Relaxed surfaces of WN4Si2 (P-6m2)

Miller indices refer to the conventional cell with roughly a = 2.9 Å, c = 20.1 Å. A slab's termination, or an adsorbate's site, needn't be the most stable one. Unless it was free, the lattice is the bulk crystal's, which may come from another functional.

A (0001) slab (8 N, 4 Si and 2 W atoms), relaxed in r2SCAN with the first 6 atoms held:
14
Lattice="2.8967 0 0 -1.4483 2.5086 0 0 0 31.9083" pbc="T T F"
N 1.448 0.836 12.098
Si 1.448 0.836 13.833
N 0 0 14.324
N 1.448 0.836 17.583
Si 0 1.672 18.075
N 0 1.672 19.81
N 0 0 7.369
Si 1.448 0.836 7.861
N 1.448 0.836 9.596
W 0 1.672 10.847
W 0 0 21.061
N 0 1.672 22.312
Si 0 1.672 24.047
N 1.448 0.836 24.539

A (11-26) slab (64 N, 32 Si and 16 W atoms), relaxed in r2SCAN:
112
Lattice="5.0172 0 0 0 22.1992 0 0 0 26.7918" pbc="T T F"
N 4.968 3.875 7.4
N 0.849 15.037 7.388
Si 3.49 4.394 7.813
Si 4.387 15.549 7.806
N 3.094 6 8.051
N 3.99 17.153 8.061
N 2.472 3.347 8.733
N 3.369 14.491 8.713
Si 0.792 3.789 8.829
W 1.703 7.104 8.793
Si 1.689 14.937 8.816
W 2.6 18.25 8.813
N 3.094 8.403 9.072
N 3.992 19.545 9.106
N 0.78 5.421 9.566
N 1.677 16.56 9.57
W 4.162 6.61 9.956
N 0.885 13.942 10.038
W 0.041 17.743 9.971
N 5 2.807 10.059
Si 3.49 9.692 10.061
Si 4.387 20.826 10.106
Si 3.332 3.242 10.246
N 4.969 10.346 10.151
Si 4.23 14.365 10.224
N 0.85 21.478 10.203
N 0.78 7.714 10.542
N 1.677 18.842 10.568
N 3.32 4.882 10.868
N 4.216 16.003 10.865
Si 0.793 9.376 11.203
Si 1.69 20.497 11.246
N 2.496 2.25 11.387
W 1.625 6.002 11.383
N 3.385 13.368 11.357
W 2.522 17.122 11.392
N 2.473 9.754 11.454
Si 1.715 13.808 11.534
N 3.37 20.873 11.5
Si 0.821 2.68 11.554
N 3.321 7.152 11.833
N 4.217 18.267 11.853
N 0.807 4.29 12.244
N 1.703 15.405 12.238
Si 3.333 8.742 12.583
Si 4.229 19.848 12.618
N 5.001 1.691 12.707
W 4.147 5.438 12.711
N 0.88 12.797 12.671
W 0.025 16.544 12.713
N 5.005 9.172 12.767
N 0.883 20.28 12.808
Si 3.33 2.119 12.902
Si 4.225 13.22 12.869
N 0.807 6.566 13.211
N 1.702 17.67 13.227
N 3.315 3.727 13.58
N 4.211 14.822 13.564
Si 0.822 8.174 13.89
Si 1.716 19.273 13.923
N 2.496 1.121 14.025
N 3.391 12.212 13.984
W 1.638 4.855 14.08
N 2.492 8.602 14.085
W 2.534 15.948 14.078
N 3.389 19.695 14.121
Si 0.825 1.552 14.209
Si 1.721 12.644 14.173
N 3.316 6.003 14.548
N 4.211 17.087 14.554
N 1.708 14.225 14.939
N 0.812 3.141 14.959
Si 3.329 7.613 15.237
N 4.982 0.54 15.338
N 0.861 11.619 15.291
Si 4.223 18.684 15.257
W 4.134 4.291 15.409
N 5.004 8.043 15.405
W 0.013 15.37 15.4
N 0.877 19.124 15.435
Si 4.198 11.995 15.546
Si 3.301 0.917 15.589
N 0.811 5.411 15.924
N 1.707 16.489 15.927
N 4.185 13.65 16.224
N 3.289 2.579 16.25
Si 0.824 7.051 16.546
N 3.358 11.014 16.588
Si 1.722 18.127 16.568
N 2.461 22.146 16.641
Si 0.982 0.601 16.731
N 2.492 7.486 16.733
Si 1.879 11.667 16.686
W 1.653 3.683 16.836
W 2.55 14.75 16.821
N 3.393 18.55 16.754
N 3.289 4.873 17.226
N 4.186 15.933 17.222
N 0.586 1.89 17.719
N 1.483 12.947 17.686
W 4.212 3.189 17.999
Si 3.3 6.504 17.963
W 0.091 14.242 17.979
Si 4.198 17.555 17.975
N 4.981 6.946 18.059
N 0.86 18.001 18.078
N 0.585 4.293 18.741
N 1.481 15.34 18.731
Si 0.982 5.899 18.979
Si 1.879 16.944 18.986
N 2.459 6.418 19.392
N 3.357 17.455 19.404

A (1 0 -1 11) slab (56 N, 28 Si and 14 W atoms), relaxed in r2SCAN with the first 58 atoms held:
98
Lattice="2.8967 0 0 1.4483 34.3328 0 0 0 29.637" pbc="T T F"
N 1.448 34.289 11.75
Si 2.897 31.24 11.848
N 2.897 16.787 11.999
N 1.448 30.276 11.951
Si 1.448 13.738 12.097
Si 2.897 6.51 12.17
N 2.897 12.773 12.199
W 1.448 1.373 12.258
N 1.448 3.461 12.268
Si 2.897 23.34 12.419
W 1.448 18.203 12.507
N 1.448 20.291 12.517
N 1.448 6.13 13.062
N 2.897 32.273 13.242
N 1.448 22.96 13.312
Si 1.448 29.224 13.34
N 2.897 28.26 13.443
N 1.448 14.77 13.491
Si 2.897 11.722 13.589
Si 1.448 4.494 13.663
N 1.448 10.757 13.692
N 2.897 1.445 13.761
W 1.448 33.689 13.75
Si 1.448 21.324 13.912
W 2.897 16.187 13.999
N 2.897 18.275 14.01
N 2.897 4.113 14.555
N 1.448 30.256 14.735
N 2.897 20.944 14.804
Si 2.897 27.208 14.833
N 1.448 26.244 14.936
N 2.897 12.754 14.984
Si 1.448 9.705 15.082
Si 2.897 2.477 15.156
N 2.897 8.741 15.184
W 2.897 31.673 15.243
N 2.897 33.761 15.253
Si 2.897 19.308 15.404
W 1.448 14.17 15.492
N 1.448 16.259 15.502
N 1.448 2.097 16.048
N 2.897 28.24 16.228
N 1.448 18.928 16.297
Si 1.448 25.191 16.325
N 2.897 24.227 16.429
N 1.448 10.738 16.476
Si 1.448 0.461 16.648
Si 2.897 7.689 16.574
N 1.448 6.725 16.677
W 1.448 29.657 16.736
N 1.448 31.745 16.746
Si 1.448 17.291 16.897
W 2.897 12.154 16.984
N 2.897 14.243 16.995
N 2.897 0.081 17.54
N 1.448 26.224 17.72
N 2.897 16.912 17.789
N 2.897 8.722 17.969
Si 2.897 2.939 7.214
N 1.448 1.94 7.476
Si 2.897 19.769 7.462
N 1.448 18.771 7.725
N 2.897 4.036 8.637
Si 1.448 0.923 8.855
N 2.897 20.866 8.887
N 1.448 34.298 8.985
Si 1.448 17.753 9.104
N 2.897 16.795 9.233
W 1.448 5.343 9.259
W 1.448 22.174 9.507
N 1.448 1.98 10.254
Si 1.448 33.248 10.36
N 1.448 18.81 10.503
N 2.897 32.289 10.46
Si 2.897 15.745 10.609
N 2.897 5.585 10.692
N 1.448 14.786 10.709
W 2.897 3.389 10.75
N 2.897 22.417 10.94
W 2.897 20.22 10.999
N 2.897 29.678 18.211
Si 1.448 32.779 18.159
W 2.897 27.507 18.323
Si 2.897 15.276 18.408
N 1.448 12.176 18.459
W 1.448 10.005 18.571
N 2.897 32.381 19.004
N 1.448 14.878 19.253
N 1.448 27.768 19.678
Si 2.897 30.74 19.654
N 2.897 10.266 19.926
Si 1.448 13.237 19.903
N 1.448 30.404 20.48
N 2.897 12.901 20.729
Si 1.448 28.731 21.194
Si 2.897 11.228 21.442
N 2.897 28.445 21.953
N 1.448 10.942 22.202

A (1 0 -1 10) slab (56 N, 28 Si and 14 W atoms), relaxed in r2SCAN with the first 60 atoms held:
98
Lattice="2.8967 0 0 0 32.351 0 0 0 30.3119" pbc="T T F"
N 1.448 7.57 11.884
Si 1.448 14.136 12.001
Si 0 4.529 12.122
N 0 11.095 12.24
N 1.448 3.57 12.269
W 0 9.008 12.326
N 1.448 23.097 12.412
Si 1.448 29.663 12.529
Si 0 20.056 12.65
N 1.448 19.098 12.798
N 0 26.622 12.768
N 0 13.798 12.91
W 0 24.535 12.854
N 0 29.325 13.438
N 0 5.625 13.468
Si 0 12.191 13.585
Si 1.448 2.584 13.706
N 1.448 9.15 13.824
N 0 1.625 13.853
W 1.448 7.063 13.91
N 0 21.152 13.996
Si 0 27.718 14.113
Si 1.448 18.111 14.234
N 0 17.153 14.382
W 1.448 22.59 14.438
N 1.448 24.677 14.352
N 1.448 11.853 14.494
N 1.448 27.379 15.022
N 1.448 3.68 15.052
Si 1.448 10.246 15.169
Si 0 0.639 15.29
N 0 7.205 15.408
N 1.448 32.031 15.437
W 0 5.118 15.494
N 1.448 19.207 15.58
Si 1.448 25.773 15.697
Si 0 16.166 15.818
N 0 22.732 15.936
N 1.448 15.207 15.966
W 0 20.645 16.022
N 0 9.907 16.078
N 0 1.734 16.636
N 0 25.434 16.606
Si 0 8.3 16.753
Si 1.448 31.044 16.874
N 1.448 5.259 16.992
N 0 30.086 17.021
W 1.448 3.173 17.078
N 0 17.261 17.164
Si 0 23.827 17.281
Si 1.448 14.22 17.402
N 0 13.262 17.55
N 1.448 20.786 17.52
W 1.448 18.7 17.606
N 1.448 7.962 17.662
N 1.448 23.489 18.19
N 1.448 32.14 18.22
Si 1.448 6.355 18.337
N 0 3.314 18.576
W 0 1.227 18.662
Si 1.448 10.339 7.215
N 0 9.354 7.523
Si 1.448 25.866 7.742
N 0 24.881 8.051
N 1.448 11.502 8.585
Si 0 8.401 8.948
N 1.448 7.451 9.121
W 0 12.836 9.149
N 1.448 27.028 9.114
Si 0 23.929 9.476
N 1.448 22.978 9.649
W 0 28.363 9.674
N 0 9.522 10.296
Si 1.448 6.465 10.544
N 1.448 13.139 10.569
N 0 5.512 10.687
W 1.448 10.952 10.727
N 0 25.05 10.824
Si 1.448 21.993 11.071
N 1.448 28.671 11.094
N 0 21.039 11.215
W 1.448 26.48 11.255
N 1.448 15.395 18.706
Si 1.448 21.886 18.883
N 0 18.798 19.08
N 0 6.022 19.212
W 0 16.657 19.298
N 0 21.53 19.745
N 1.448 1.51 20.023
Si 0 4.436 19.959
Si 0 19.927 20.478
N 1.448 16.961 20.648
N 1.448 4.131 20.802
N 1.448 19.631 21.317
Si 1.448 2.467 21.527
Si 1.448 17.994 22.113
N 0 2.181 22.294
N 0 17.749 22.888
